Relaxed structures: Fm-3m Na2S(110) on Pnma SnS(100)

3 cells of Na2S(110) on 5 of SnS(100), with [1-10] along [001]; the film is strained by +2.0% and −3.4% in the plane and +0.6% along its normal. The learned potential PET-MAD placed the film on the substrate, for up to three pairs of terminations. DFT then relaxed up to 6 Å on each side of the interface, with the rest of the substrate held and the rest of the film rigid, and the same atoms of each slab alone.

The interface (48 Na, 64 S and 40 Sn atoms), relaxed in r2SCAN+rVV10:
152
Lattice="0 4.4259 0 -19.8111 0 0 0 0 51.84" pbc="T T F"
Sn -16.844 3.968 6.726
Sn -12.882 3.968 6.726
Sn -8.92 3.968 6.726
Sn -4.958 3.968 6.726
Sn -0.996 3.968 6.726
S -18.825 2.235 7.09
S -14.863 2.235 7.09
S -10.901 2.235 7.09
S -6.939 2.235 7.09
S -2.977 2.235 7.09
S -16.846 0.009 9.291
S -12.884 0.009 9.291
S -8.922 0.009 9.291
S -4.96 0.009 9.291
S -0.997 0.009 9.291
Sn -18.831 1.739 9.639
Sn -14.868 1.739 9.639
Sn -10.906 1.739 9.639
Sn -6.944 1.739 9.639
Sn -2.982 1.739 9.639
Sn -16.839 2.769 12.337
Sn -12.877 2.769 12.337
Sn -8.915 2.769 12.337
Sn -4.953 2.769 12.337
Sn -0.991 2.769 12.337
S -18.821 0.069 12.683
S -14.858 0.069 12.683
S -10.896 0.069 12.683
S -6.934 0.069 12.683
S -2.972 0.069 12.683
S -16.839 2.282 14.927
S -12.877 2.282 14.927
S -8.915 2.282 14.927
S -4.953 2.282 14.927
S -0.991 2.282 14.927
Sn -18.821 0.557 15.273
Sn -14.858 0.557 15.273
Sn -10.896 0.557 15.273
Sn -6.934 0.557 15.273
Sn -2.972 0.557 15.273
Sn -16.839 3.869 17.919
Sn -12.877 3.869 17.919
Sn -8.915 3.869 17.919
Sn -4.953 3.869 17.919
Sn -0.991 3.869 17.919
S -18.821 2.144 18.265
S -14.858 2.144 18.265
S -10.896 2.144 18.265
S -6.934 2.144 18.265
S -2.972 2.144 18.265
S -16.839 4.356 20.509
S -12.877 4.356 20.509
S -8.915 4.356 20.509
S -4.953 4.356 20.509
S -0.991 4.356 20.509
Sn -18.821 1.656 20.855
Sn -14.858 1.656 20.855
Sn -10.896 1.656 20.855
Sn -6.934 1.656 20.855
Sn -2.972 1.656 20.855
Sn -16.874 2.821 23.481
Sn -12.825 2.832 23.478
Sn -8.949 2.832 23.473
Sn -4.901 2.822 23.481
S -10.888 0.126 23.656
Sn -0.984 2.829 23.729
S -18.814 0.122 23.799
S -2.962 0.122 23.79
S -14.842 0.11 23.865
S -6.933 0.11 23.868
S -16.785 2.314 26.09
S -4.985 2.316 26.094
S -12.864 2.315 26.161
S -8.907 2.316 26.152
Sn -14.819 0.573 26.37
Sn -6.951 0.577 26.371
Sn -18.7 0.527 26.53
Sn -10.881 0.527 26.481
Sn -3.066 0.529 26.536
S -0.976 2.325 26.518
Na -15.99 2.949 28.899
Na -5.719 2.952 28.903
Na -12.517 2.965 28.974
Na -9.193 2.967 28.968
Na -19.175 2.922 29.081
Na -2.521 2.923 29.081
S -17.584 0.727 29.242
S -4.118 0.73 29.242
S -10.854 0.775 29.235
S -14.185 2.946 31.279
S -7.516 2.947 31.276
Na -15.845 0.731 31.353
Na -12.533 0.736 31.395
Na -9.17 0.736 31.392
Na -5.857 0.733 31.356
S -0.945 2.934 31.4
Na -19.124 0.72 31.452
Na -2.574 0.72 31.453
S -17.453 0.727 33.681
S -10.849 0.727 33.681
S -4.245 0.727 33.681
Na -19.125 2.94 33.68
Na -15.783 2.941 33.681
Na -12.521 2.94 33.68
Na -9.179 2.941 33.681
Na -5.917 2.94 33.68
Na -2.576 2.941 33.681
Na -19.085 0.728 35.984
Na -15.823 0.727 35.983
Na -12.481 0.728 35.984
Na -9.219 0.727 35.983
Na -5.878 0.728 35.984
Na -2.615 0.727 35.983
S -14.151 2.94 35.983
S -7.547 2.94 35.983
S -0.943 2.94 35.983
S -17.453 0.727 38.286
S -10.849 0.727 38.286
S -4.245 0.727 38.286
Na -19.125 2.94 38.286
Na -15.783 2.941 38.286
Na -12.521 2.94 38.286
Na -9.179 2.941 38.286
Na -5.917 2.94 38.286
Na -2.576 2.941 38.286
Na -19.085 0.728 40.589
Na -15.823 0.727 40.588
Na -12.481 0.728 40.589
Na -9.219 0.727 40.588
Na -5.878 0.728 40.589
Na -2.615 0.727 40.588
S -14.151 2.94 40.589
S -7.547 2.94 40.589
S -0.943 2.94 40.589
Na -19.135 2.938 42.863
Na -15.778 2.939 42.86
Na -12.531 2.938 42.863
Na -9.174 2.939 42.86
Na -5.927 2.938 42.863
Na -2.57 2.939 42.86
S -17.454 0.727 42.952
S -10.85 0.727 42.952
S -4.247 0.727 42.952
Na -19.236 0.726 45.144
Na -15.678 0.727 45.142
Na -12.632 0.726 45.144
Na -9.074 0.727 45.142
Na -6.028 0.726 45.144
Na -2.47 0.727 45.142
S -14.153 2.94 45.089
S -7.549 2.94 45.089
S -0.946 2.94 45.089

The strained slab of Fm-3m Na2S(110) alone (48 Na and 24 S atoms), relaxed in r2SCAN+rVV10:
72
Lattice="0 4.4259 0 -19.8111 0 0 0 0 30.24" pbc="T T F"
Na -19.002 2.933 7.12
Na -15.959 2.932 7.113
Na -12.368 2.933 7.118
Na -9.326 2.932 7.117
Na -5.735 2.933 7.116
Na -2.689 2.933 7.118
S -17.481 0.719 7.17
S -10.846 0.72 7.177
S -4.211 0.72 7.17
S -14.155 2.932 9.297
S -7.533 2.932 9.297
S -0.938 2.932 9.318
Na -19.079 0.718 9.405
Na -15.832 0.718 9.384
Na -12.481 0.718 9.393
Na -9.211 0.718 9.391
Na -5.86 0.719 9.387
Na -2.612 0.718 9.402
S -17.446 0.719 11.665
S -10.842 0.719 11.665
S -4.239 0.719 11.665
Na -19.118 2.932 11.664
Na -15.776 2.933 11.665
Na -12.514 2.932 11.664
Na -9.173 2.933 11.665
Na -5.91 2.932 11.664
Na -2.569 2.933 11.665
Na -19.078 0.72 13.968
Na -15.816 0.719 13.967
Na -12.475 0.72 13.968
Na -9.212 0.719 13.967
Na -5.871 0.72 13.968
Na -2.609 0.719 13.967
S -14.144 2.932 13.967
S -7.54 2.932 13.967
S -0.937 2.932 13.967
S -17.446 0.719 16.27
S -10.842 0.719 16.27
S -4.239 0.719 16.27
Na -19.118 2.932 16.27
Na -15.776 2.933 16.27
Na -12.514 2.932 16.27
Na -9.173 2.933 16.27
Na -5.91 2.932 16.27
Na -2.569 2.933 16.27
Na -19.078 0.72 18.573
Na -15.816 0.719 18.572
Na -12.475 0.72 18.573
Na -9.212 0.719 18.572
Na -5.871 0.72 18.573
Na -2.609 0.719 18.572
S -14.144 2.932 18.573
S -7.54 2.932 18.573
S -0.937 2.932 18.573
Na -19.128 2.93 20.847
Na -15.771 2.931 20.844
Na -12.524 2.93 20.847
Na -9.167 2.931 20.844
Na -5.921 2.93 20.847
Na -2.564 2.931 20.844
S -17.448 0.719 20.936
S -10.844 0.719 20.936
S -4.24 0.719 20.936
Na -19.229 0.719 23.128
Na -15.671 0.72 23.126
Na -12.626 0.719 23.128
Na -9.067 0.72 23.126
Na -6.022 0.719 23.128
Na -2.464 0.72 23.126
S -14.146 2.933 23.073
S -7.543 2.933 23.073
S -0.939 2.933 23.073
